Relaxed structures: amorphous In77Mg16Al7 oxide

A learned potential made each cell by melting and quenching, and DFT then relaxed it at 0 K.

A cell of the glass, with its volume free (Al3In31Mg6O57), relaxed in r2SCAN+rVV10:
97
Lattice="10.8576 0 0 0 10.8576 0 0 0 10.8576" pbc="T T T"
Al 0.323 2.854 0.107
In 3.081 2.436 0.34
O 1.253 1.442 0.632
O 4.33 4.404 0.608
In 9.637 7.897 0.646
O 9.376 0.556 0.683
In 7.24 10.421 0.816
O 3.044 7.301 0.916
O 0.678 8.9 1.016
In 8.4 2.401 1.165
In 4.935 8.081 1.259
In 6.353 5 1.396
Mg 0.256 10.806 1.358
In 2.591 5.01 1.632
O 10.434 3.215 1.703
O 8.613 6.476 1.73
O 0.735 5.954 1.897
O 6.931 1.233 2.046
O 8.703 9.181 2.108
O 2.787 2.998 2.464
O 7.999 3.982 2.525
O 5.908 6.752 2.589
In 1.708 7.704 2.58
O 6.012 9.392 2.592
In 9.876 5.077 2.676
Mg 0.956 2.332 2.946
Mg 7.513 7.784 2.877
O 0.752 0.357 3.286
O 2.872 9.241 3.334
O 5.489 4.291 3.355
O 3.003 5.982 3.566
Mg 7.12 0.631 3.833
In 4.355 2.666 3.918
O 0.199 7.91 3.984
In 9.61 9.359 4.025
O 3.622 0.76 4.205
In 4.71 9.719 4.212
Al 2.14 10.664 4.162
In 5.026 6.107 4.321
O 8.905 0.315 4.455
O 0.883 3.568 4.494
In 7.519 3.74 4.521
O 6.214 2.148 4.826
O 9.402 4.926 4.758
O 8.126 7.912 4.796
In 2.182 4.967 5.269
O 6.285 10.499 5.349
O 4.967 7.921 5.42
O 6.734 5.419 5.652
O 3.964 3.842 5.842
In 0.997 8.26 5.843
O 8.667 2.388 5.871
O 2.137 10.028 5.855
Al 9.5 0.599 6.103
In 10.471 3.418 6.215
In 8.803 6.293 6.187
O 2.455 6.832 6.185
In 6.788 8.759 6.269
O 10.239 9.675 6.275
O 0.112 1.408 6.709
In 6.758 1.405 6.746
O 10.648 7.096 7.049
O 1.486 4.134 7.198
In 5.61 4.657 7.225
O 8.345 0.182 7.448
In 3.791 7.773 7.467
In 3.155 2.769 7.587
O 7.898 7.611 7.638
O 9.627 4.805 7.72
In 1.316 10.846 7.671
O 4.99 1.378 7.806
O 7.014 3.289 7.945
O 5.427 9.166 7.916
O 5.24 6.448 8.188
In 9.664 8.599 8.277
In 0.697 5.65 8.462
O 2.727 9.3 8.694
O 2.499 1.261 8.762
O 4.391 3.905 8.814
Mg 8.535 3.879 9.039
O 2.557 6.531 9.054
O 10.795 10.15 9.091
In 4.397 10.679 9.137
In 6.526 7.926 9.338
In 9.212 0.664 9.404
In 5.899 2.537 9.67
O 9.897 2.691 9.775
Mg 4.224 5.615 9.833
O 10.701 7.203 9.753
O 7.242 0.951 9.982
O 8.317 8.866 10.095
In 1.759 8.134 10.199
O 1.634 4.001 10.63
O 5.514 9.435 10.627
O 4.604 1.251 10.707
O 7.326 3.807 10.713
O 5.816 6.599 10.786

A cell of the glass, with its volume free (Al3In31Mg7O58), relaxed in r2SCAN+rVV10:
99
Lattice="10.8798 0 0 0 10.8798 0 0 0 10.8798" pbc="T T T"
In 5.124 3.457 0.122
In 3.464 0.355 0.229
O 1.212 5.645 0.231
O 7.893 2.557 0.346
O 10.571 10.322 0.552
In 7.263 6.18 0.81
O 9.992 7.737 0.793
O 3.227 3.739 0.999
In 6.742 0.831 1.06
Al 9.235 3.445 1.146
O 2.5 9.351 1.124
O 7.027 8.181 1.181
O 9.091 5.231 1.357
Mg 0.643 8.794 1.366
O 0.055 2.971 1.471
O 3.974 6.869 1.548
In 0.565 0.979 1.561
O 5.082 10.37 1.64
O 5.615 2.501 2.036
In 2.122 5.944 2.048
O 2.599 1.001 2.09
O 7.921 10.823 2.602
In 9.748 6.714 2.725
In 3.549 2.724 2.844
O 6.782 5.459 2.778
O 8.759 2.891 2.911
O 0.779 7.482 2.926
In 6.826 9.119 3.007
In 3.567 10.182 3.079
O 1.719 4.182 3.16
In 4.881 6.167 3.26
In 6.792 3.402 3.53
O 0.009 1.132 3.57
In 10.701 3.377 3.713
O 8.357 7.805 3.848
O 4.491 4.185 4.1
O 2.992 6.551 4.099
In 8.889 0.706 4.308
O 9.725 5.25 4.31
O 3.663 1.189 4.446
O 5.235 9.505 4.375
O 1.996 9.787 4.363
Mg 7.667 6.077 4.691
O 7.045 1.703 4.903
In 2.481 4.652 5.035
O 5.795 6.819 5.02
In 1.569 7.867 5.048
In 1.526 0.782 5.163
O 1.169 2.963 5.447
O 6.946 4.398 5.401
In 5.375 0.521 5.498
Mg 8.924 8.375 5.654
O 8.092 10.106 5.701
O 10.349 0.845 6.049
Mg 5.32 5.198 6.094
O 1.132 5.919 6.056
O 10.775 8.475 6.236
In 4.946 8.136 6.316
In 10.059 5.436 6.456
O 8.414 6.679 6.528
In 7.165 2.893 6.765
O 3.567 4.741 6.789
O 2.922 8.053 6.79
O 5.192 1.93 7.102
O 9.474 3.542 7.055
O 5.041 10.045 7.132
O 2.239 0.997 7.268
In 0.334 2.392 7.383
In 9.078 10.832 7.452
In 3.401 2.771 7.734
O 5.638 6.417 7.733
Mg 2.927 9.846 7.881
O 7.562 1.245 8.032
In 2.13 6.01 7.964
Al 0.023 8.404 8.004
Mg 7.527 6.078 8.178
O 0.119 6.66 8.443
O 1.563 3.801 8.474
O 7.215 4.139 8.464
O 9.413 9.155 8.632
O 1.247 9.391 8.742
In 5.849 0.207 8.813
O 10.16 1.272 8.832
Al 4.847 5.612 9.115
In 8.623 2.761 9.242
O 4.255 3.958 9.17
O 3.475 6.695 9.405
O 4.082 9.849 9.596
Mg 0.464 0.002 9.691
O 8.231 6.806 9.846
O 10.029 3.922 10.223
In 10.18 6.036 10.342
O 7.278 10.493 10.269
O 1.708 1.377 10.437
O 5.135 1.454 10.367
In 1.422 3.551 10.647
O 5.741 5.424 10.63
In 8.567 8.928 10.632
In 3.797 8.174 10.845

A cell of the glass, with its volume free (Al3In31Mg6O57), relaxed in r2SCAN+rVV10:
97
Lattice="10.7494 0 0 0 10.7494 0 0 0 10.7494" pbc="T T T"
In 9.371 5.196 0.005
In 5.882 6.537 0.136
O 3.575 2.612 0.253
In 0.712 7.559 0.415
O 4.502 8.043 0.494
In 1.865 3.774 0.576
O 7.157 9.672 0.602
O 0.813 1.945 0.833
O 0.585 5.414 0.806
O 9.261 7.302 0.83
O 2.119 9.555 0.768
O 4.657 0.307 0.926
In 6.826 3.577 1.141
In 9.605 1.691 1.408
Al 4.14 1.78 1.693
O 8.909 3.824 1.67
O 2.997 5.028 1.938
O 6.101 5.44 1.937
In 3.959 9.377 1.993
O 9.968 10.37 2.093
O 7.711 1.434 2.18
O 5.401 2.782 2.482
O 0.757 7.756 2.458
In 7.712 10.14 2.537
Mg 9.42 7.552 2.815
In 1.316 5.735 2.902
O 3.065 1.246 2.986
O 0.505 3.622 3.129
In 4.617 4.737 3.247
Al 9.591 4.151 3.296
O 7.699 8.261 3.317
O 5.521 9.966 3.318
In 0.747 9.728 3.397
O 9.81 5.833 3.709
Mg 6.954 1.978 3.864
O 2.829 9.333 3.934
In 1.718 2.338 4.271
O 8.6 3.151 4.385
O 3.132 3.847 4.524
In 4.095 0.275 4.63
In 6.168 8.422 4.643
O 10.113 8.643 4.573
O 0.465 0.679 4.706
O 1.746 6.457 4.816
O 4.713 6.912 4.826
O 5.502 1.792 5.107
O 5.769 4.566 5.096
O 7.986 0.482 5.152
Mg 9.718 1.815 5.539
In 10.536 6.824 5.573
In 3.039 7.982 5.67
In 7.665 4.303 5.881
Mg 2.055 4.789 5.886
O 2.879 1.4 6.012
Mg 4.297 3.063 5.979
O 0.559 3.301 6.137
In 8.998 9.651 6.099
O 5.146 9.819 6.072
Al 5.092 5.852 6.316
O 7.321 8.186 6.406
O 9.279 5.385 6.533
In 1.321 0.261 6.843
In 6.381 0.935 6.75
O 3.785 4.772 6.878
O 1.78 8.983 6.954
O 9.995 0.627 7.174
O 9.815 8.096 7.188
O 7.625 2.714 7.278
O 1.288 6.021 7.284
O 6.573 5.497 7.358
O 4.363 7.269 7.391
In 5.856 8.762 7.845
O 4.939 2.381 7.868
In 8.305 6.738 7.896
In 0.058 4.393 7.959
Mg 0.658 7.755 8.241
O 7.327 10.704 8.335
In 3.091 5.74 8.631
In 8.807 1.643 8.73
In 6.186 3.888 8.795
O 2.008 0.482 8.902
O 4.743 10.147 8.932
In 3.227 2.16 8.984
O 1.972 3.894 9.123
O 10.022 6.218 9.068
O 7.117 7.781 9.319
O 9.726 3.396 9.408
O 2.142 7.371 9.571
O 4.745 5.17 9.725
O 10.735 8.993 9.753
In 3.263 9.095 9.785
In 6.153 0.319 10.237
O 6.829 2.306 10.161
O 7.339 5.013 10.271
In 8.723 8.942 10.309
O 9.381 0.519 10.357
In 0.729 0.113 10.551

A cell of the glass, with its volume free (Al2In32Mg7O58), relaxed in r2SCAN+rVV10:
99
Lattice="10.8326 0 0 0 10.8326 0 0 0 10.8326" pbc="T T T"
In 4.89 6.244 0.062
O 3.026 7.278 0.177
In 5.421 0.743 0.385
In 6.953 3.474 0.37
In 10.807 7.908 0.562
In 7.686 8.36 0.677
O 9.459 9.475 0.754
In 8.832 0.543 0.886
O 0.82 5.859 0.916
O 8.989 6.756 0.943
O 4.034 9.975 0.897
O 2.863 2.208 1.094
O 6.737 10.135 1.307
Mg 0.953 2.016 1.462
O 3.954 5.027 1.592
O 6.118 7.281 1.619
O 5.845 2.319 1.817
In 9.719 4.986 1.838
In 2.188 9.954 1.923
In 2.517 6.483 2.108
O 7.644 4.37 2.316
O 0.103 3.402 2.416
O 1.197 8.159 2.372
In 5.208 9.092 2.457
In 4.096 3.171 2.581
O 8.692 1.456 2.723
O 0.922 0.52 2.75
Mg 6.511 5.802 3.061
O 3.995 7.56 3.349
In 7.226 2.722 3.578
O 3.505 10.359 3.582
In 9.934 0.254 3.834
O 10.273 5.755 3.774
O 9.705 8.987 3.839
O 2.691 2.769 4.127
In 0.993 4.067 4.092
O 5.118 4.521 4.057
In 0.468 7.693 4.293
O 5.54 1.802 4.418
O 2.049 5.925 4.363
O 6.013 9.446 4.359
Mg 4 6.009 4.596
O 7.534 6.549 4.602
In 2.139 0.681 4.674
In 7.888 8.649 4.695
O 8.293 0.056 5.227
In 3.963 8.883 5.182
O 7.964 3.625 5.424
O 1.853 9.007 5.381
O 0.203 0.933 5.456
In 9.251 5.32 5.556
In 4.461 3.142 5.724
In 6.295 0.428 5.792
O 0.286 4.121 6.075
O 4.69 7.088 6.07
O 10.701 7.083 6.262
Mg 1.435 5.718 6.439
Mg 6.655 6.535 6.388
O 3.077 1.409 6.46
O 3.004 4.363 6.682
O 7.514 8.325 6.738
O 4.765 10.145 6.745
In 9.444 0.358 6.946
O 5.938 2.235 7.01
Al 7.125 3.642 7.011
O 5.844 4.863 7.024
Mg 1.323 8.565 7.214
In 1.533 2.764 7.291
O 8.405 5.834 7.487
O 7.495 0.084 7.818
In 4.154 5.95 7.795
In 9.325 7.851 7.806
Al 3.654 0.316 7.868
O 2.153 6.837 7.897
O 10.509 9.598 7.891
O 10.739 1.542 8.049
O 2.46 9.832 8.22
O 8.127 3.047 8.31
In 6.302 9.191 8.285
Mg 6.709 1.64 8.752
O 2.597 1.468 8.928
O 1.012 3.865 9.119
O 4.945 7.666 9.053
O 4.934 10.674 9.224
In 0.845 0.096 9.338
In 9.918 2.901 9.413
O 10.461 6.932 9.42
O 7.782 8.054 9.431
O 3.561 5.025 9.593
In 1.521 5.848 9.713
In 8.453 5.901 9.71
In 3.438 8.979 9.891
O 5.292 2.508 9.983
In 3.293 3.049 10.087
O 6.55 5.254 10.239
O 7.549 1.514 10.535
O 10.637 1.375 10.801
O 9.062 4.156 10.774
O 1.41 9.521 10.774

A cell of the glass, with its volume free (Al3In31Mg7O58), relaxed in r2SCAN+rVV10:
99
Lattice="10.7799 0 0 0 10.7799 0 0 0 10.7799" pbc="T T T"
O 0.374 5.922 0.046
In 4.815 8.475 0.204
O 2.82 7.59 0.459
In 2.001 9.818 0.633
O 6.31 1.747 0.673
O 8.928 2.638 0.798
In 7.688 9.559 0.845
In 10.313 7.844 1.013
In 2.031 2.561 1.129
O 5.921 4.664 1.105
Mg 7.169 6.312 1.05
O 0.913 0.691 1.313
O 3.081 4.524 1.319
O 4.034 10.08 1.297
In 9.823 4.526 1.494
O 6.248 8.023 1.631
In 1.859 6.112 1.684
O 3.758 1.907 2.129
In 7.575 1.962 2.322
O 9.266 9.093 2.34
O 0.627 3.488 2.527
O 1.394 8.951 2.509
Mg 4.515 3.742 2.635
O 10.593 6.348 2.55
O 6.769 10.736 2.828
In 4.655 0.263 3.024
O 7.781 6.363 3.014
In 10.769 10.55 3.003
O 8.844 3.68 3.198
O 9.225 1.196 3.453
O 6.127 2.814 3.642
O 2.47 6.576 3.634
Mg 9.225 7.513 3.712
In 5.962 7.58 3.697
Al 2.546 8.329 3.733
Al 10.317 2.648 3.803
O 5.253 5.579 3.813
In 7.17 4.63 3.981
O 4.246 8.909 3.971
O 3.035 3.731 4.232
Mg 1.337 4.826 4.257
O 0.774 1.235 4.487
In 7.934 10.547 4.585
O 7.516 8.459 4.836
O 4.316 0.854 5.032
O 9.836 9.721 4.95
O 10.748 3.694 5.152
O 1.919 8.985 5.248
In 2.511 2.091 5.363
In 3.884 5.308 5.41
O 10.024 6.883 5.433
Mg 5.81 2.118 5.472
O 7.799 4.099 5.995
O 7.403 1.084 6.135
O 1.908 5.503 6.069
In 3.796 9.829 6.207
In 0.459 10.483 6.236
O 5.034 3.692 6.383
In 9.733 5.046 6.351
O 5.234 6.543 6.445
In 1.207 7.379 6.47
In 8.723 8.203 6.58
O 2.314 0.396 6.795
Mg 8.484 2.496 7.134
O 5.505 9.355 7.177
In 6.488 5.17 7.277
O 2.277 2.872 7.406
O 10.708 8.786 7.469
O 8.21 6.372 7.608
O 2.858 8.022 7.723
Mg 4.794 7.7 7.922
O 9.838 3.751 7.987
O 8.409 9.546 8.104
In 6.745 0.014 8.184
In 4.238 3.096 8.22
O 0.276 6.192 8.169
O 10.73 0.488 8.344
O 5.071 1.218 8.36
In 1.086 4.208 8.536
In 1.965 1.177 8.778
O 7.909 1.901 8.89
O 5.821 4.263 9.037
Al 10.021 9.673 8.986
O 2.853 5.225 9.109
In 9.318 6.2 9.382
In 1.877 7.166 9.368
O 5.211 6.948 9.686
O 2.974 10.431 9.707
In 9.738 1.613 9.994
O 0.788 2.678 10.039
O 3.404 2.465 10.097
O 0.484 8.74 10.111
O 6.153 9.959 10.192
In 7.135 3.324 10.404
In 4.69 0.823 10.531
In 4.408 5.151 10.526
O 9.265 10.42 10.494
O 8.373 5.037 10.774
O 8.509 7.635 10.757

A cell of the glass, with its volume free (Al3In31Mg6O57), relaxed in r2SCAN+rVV10:
97
Lattice="10.8182 0 0 0 10.8182 0 0 0 10.8182" pbc="T T T"
O 3.728 0.588 0.069
O 6.63 3.254 0.083
O 7.16 5.9 0.078
O 0.279 10.473 0.181
O 8.636 8.557 0.258
In 0.48 5.265 0.63
In 3.066 7.314 0.683
O 6.543 0.526 0.954
In 2.638 2.336 1.016
Mg 8.655 6.599 1.174
O 6.03 8.61 1.209
O 9.441 1.595 1.433
O 1.038 7.203 1.366
In 4.765 10.249 1.435
In 7.513 2.252 1.64
O 0.982 3.535 1.551
O 4.303 5.835 1.582
O 3.255 8.958 1.956
In 7.92 9.433 2.006
In 0.051 0.261 2.31
O 1.957 0.931 2.452
O 9.974 5.666 2.485
In 5.737 6.985 2.621
O 3.752 2.859 2.801
O 7.836 7.44 2.754
O 10.139 9.227 2.889
O 6.647 5.132 3.201
O 4.487 0.365 3.335
In 0.386 7.338 3.436
In 0.551 3.976 3.462
O 7.044 2.429 3.644
Al 2.977 1.535 3.797
In 5.175 3.911 3.812
O 7.698 10.372 3.831
In 3.398 9.407 4.007
In 8.392 5.961 4.148
O 5.097 8.213 4.123
O 10.261 0.929 4.273
O 1.986 8.07 4.54
In 6.113 0.703 4.606
O 9.525 4.145 4.648
O 1.76 2.715 4.69
O 1.147 5.554 4.668
In 8.803 2.219 4.898
In 9.458 9.709 4.943
O 2.646 0.312 5.127
O 9.758 7.5 5.065
O 4.279 5.061 5.411
O 4.795 2.415 5.456
In 2.855 6.59 5.724
Mg 6.151 8.467 5.719
Mg 0.848 1.153 5.804
O 7.228 6.641 5.763
Mg 3.038 3.579 5.998
O 5.394 10.304 6.17
O 7.45 1.478 6.288
In 0.047 4.488 6.313
O 0.187 10.14 6.316
O 7.97 9.263 6.519
O 10.233 2.456 6.697
O 4.622 7.57 6.804
In 3.767 0.559 6.954
In 6.004 2.934 7.138
In 5.851 5.95 7.134
In 8.967 7.495 7.102
O 1.918 4.819 7.199
O 1.988 7.627 7.335
O 2.639 2.222 7.351
Al 1.047 9.139 7.435
O 7.818 3.815 7.645
O 10.012 5.747 7.67
In 7.047 10.647 7.807
Al 8.993 2.511 7.982
O 2.455 10.155 8.07
O 5.45 1.288 8.269
O 5.099 4.446 8.301
Mg 0.951 6.374 8.442
O 7.427 6.82 8.42
O 10.582 8.375 8.449
In 3.784 8.387 8.546
O 8.623 0.979 8.803
In 2.359 3.538 8.94
O 5.762 9.435 8.995
In 8.501 5.132 9.269
O 9.726 3.357 9.418
O 1.855 5.374 9.906
O 4.626 6.975 9.907
O 1.435 1.89 10.034
Mg 2.091 10.662 10.047
In 6.671 7.914 10.105
O 2.193 8.572 10.059
In 10.175 1.473 10.29
In 5.395 1.698 10.267
O 3.895 3.32 10.441
O 9.885 6.293 10.412
In 5.237 4.979 10.613
In 10.725 8.429 10.58
